Relaxed structures from a DFT study of P on Si's site in SiC (P63mc)

They can include metastable forms and reference structures, such as a clean host or a free molecule. Learned potentials proposed many of the starting structures, and made any amorphous part.

A periodic cell (C48PSi47, net moment 1 μB), relaxed in DD-RSH-CAM:
96
Lattice="0 0 10.0772 9.2335 5.3309 0 0 10.6619 0" pbc="T T T"
Si 1.528 2.678 0.005
Si 6.155 5.316 0.005
Si 1.558 8.002 0.004
Si 7.709 8.011 0.004
Si 3.084 10.647 0.005
Si 7.682 13.335 0.005
C 0.001 0 1.821
C 1.539 2.666 1.887
C 4.615 2.664 1.887
C 0 5.332 1.887
C 3.077 5.33 1.886
C 6.153 5.332 1.886
C 1.54 7.995 1.886
C 4.617 7.995 1.887
C 7.693 7.998 1.886
C 3.079 10.662 1.887
C 6.155 10.662 1.885
C 7.695 13.325 1.886
Si 3.077 1.777 2.527
Si 1.538 4.445 2.526
Si 4.611 4.44 2.526
Si 7.678 4.434 2.512
Si 3.08 7.103 2.526
Si 6.152 7.108 2.527
Si 9.232 7.123 2.514
Si 1.551 9.766 2.514
Si 4.619 9.771 2.526
Si 7.692 9.778 2.526
Si 6.152 12.436 2.526
Si 9.232 12.436 2.526
C 0 1.771 4.402
C 3.077 1.777 4.417
C 1.539 4.442 4.416
C 4.617 4.444 4.417
C 7.701 4.447 4.399
C 0 7.108 4.416
C 3.077 7.108 4.417
C 6.155 7.109 4.417
C 1.533 9.778 4.402
C 4.617 9.775 4.416
C 7.694 9.774 4.417
C 6.157 12.44 4.417
Si -0.001 0 5.028
Si 1.538 2.666 5.039
Si 4.618 2.666 5.042
Si 0.001 5.329 5.042
Si 3.078 5.331 5.044
Si 6.158 5.331 5.037
Si 1.539 7.998 5.039
Si 4.615 7.999 5.043
Si 7.695 7.996 5.039
Si 3.078 10.662 5.039
Si 6.155 10.663 5.044
Si 7.696 13.33 5.038
C 1.531 2.659 6.932
C 4.61 2.662 6.928
C 3.075 5.329 6.932
C 6.157 5.328 6.931
C 9.228 5.329 6.916
C 1.532 7.999 6.932
C 4.614 7.993 6.929
C 7.692 7.99 6.931
C 3.067 10.659 6.933
C 6.152 10.661 6.932
C 9.229 10.662 6.929
C 7.693 13.331 6.931
Si 1.529 0.883 7.54
Si 6.15 3.551 7.547
Si 1.536 6.222 7.55
Si 7.7 6.217 7.536
Si 0.002 8.891 7.536
Si 3.079 8.882 7.547
Si 9.231 8.887 7.548
Si 4.612 11.552 7.55
Si 3.076 3.549 7.55
Si 4.62 6.218 7.552
Si 6.157 8.882 7.55
Si 7.696 11.554 7.552
C 3.073 3.545 9.449
C 0.004 3.563 9.449
C 6.156 3.554 9.447
C 1.541 6.234 9.449
C 3.088 8.884 9.449
C 6.169 8.88 9.449
C 4.607 11.551 9.449
C 1.489 0.859 9.472
C 4.636 6.218 9.45
C 7.754 6.193 9.469
C 0.007 8.951 9.47
C 7.704 11.568 9.45
P 0.001 0.002 10.075
Si 4.613 2.664 10.075
Si 0.003 5.341 10.076
Si 3.081 5.331 10.075
Si 4.627 7.994 10.076
Si 6.158 10.665 10.074

A periodic cell (C48PSi47, charge -1), relaxed in DD-RSH-CAM:
96
Lattice="0 0 10.0772 9.2335 5.3309 0 0 10.6619 0" pbc="T T T"
Si 1.49 2.652 0.022
Si 7.745 7.982 0.021
P 9.23 5.8 0.169
C 1.565 2.679 1.901
C 0 5.326 1.879
C 3.084 5.328 1.879
C 6.162 5.324 1.878
C 1.543 7.984 1.873
C 4.615 7.989 1.878
C 7.671 8.011 1.899
C 0.002 10.64 1.907
C 3.072 10.655 1.877
C 6.15 10.66 1.878
C 4.62 13.321 1.879
C 7.692 13.315 1.873
Si -0.001 1.79 2.442
Si 3.078 1.778 2.513
Si 1.545 4.442 2.515
Si 4.614 4.434 2.508
Si 3.077 7.101 2.501
Si 6.151 7.109 2.512
Si 1.541 9.746 2.505
Si 4.617 9.764 2.506
Si 7.685 9.775 2.515
Si 6.156 12.433 2.501
Si 9.232 12.438 2.504
Si 7.691 15.078 2.505
C 1.537 4.444 4.41
C 4.613 4.436 4.403
C -0.001 7.108 4.402
C 3.077 7.104 4.402
C 6.153 7.102 4.407
C 9.232 7.112 4.387
C 1.537 9.772 4.4
C 4.617 9.768 4.402
C 7.694 9.776 4.411
C 3.078 12.433 4.407
C 6.155 12.436 4.402
C 7.695 15.102 4.399
Si 0 0.008 5.021
Si 1.531 2.659 5.024
Si 0 5.335 5.03
Si 3.077 5.329 5.031
Si 6.154 5.326 5.024
Si 1.538 7.995 5.031
Si 4.617 7.991 5.029
Si 7.701 7.992 5.024
Si 3.079 10.657 5.024
Si 6.156 10.66 5.031
Si 4.617 13.321 5.03
Si 7.696 13.326 5.031
C 1.538 2.656 6.919
C 0.001 5.333 6.913
C 3.079 5.324 6.919
C 6.155 5.325 6.91
C 1.541 7.995 6.914
C 4.619 7.992 6.918
C 7.694 7.989 6.918
C -0.001 10.651 6.913
C 3.079 10.656 6.91
C 6.156 10.657 6.919
C 4.615 13.323 6.919
C 7.695 13.327 6.914
Si 0 3.557 7.548
Si 4.62 6.214 7.549
Si 7.701 6.204 7.536
Si 1.533 11.533 7.538
Si 4.616 11.544 7.549
Si 3.075 3.546 7.562
Si 1.541 6.22 7.555
Si 0.003 8.877 7.595
Si 3.077 8.878 7.551
Si 6.159 8.88 7.562
Si 7.696 11.552 7.555
Si 6.159 14.209 7.551
C 0 3.578 9.429
C 1.553 6.212 9.447
C 4.632 6.21 9.444
C 7.677 6.214 9.428
C 0.005 8.864 9.442
C 3.082 8.868 9.444
C 1.557 11.544 9.434
C 4.607 11.543 9.444
C 7.685 11.546 9.447
C 6.156 14.201 9.444
C 3.07 3.543 9.453
C 6.165 8.878 9.453
Si 0.001 5.338 10.06
Si 3.079 5.319 10.065
Si 6.157 5.305 10.065
Si 1.51 8.007 10.053
Si 4.626 7.988 10.065
Si 3.078 10.635 10.065
Si 6.154 10.652 10.064
Si 4.609 13.319 10.066
Si 7.727 13.34 10.053
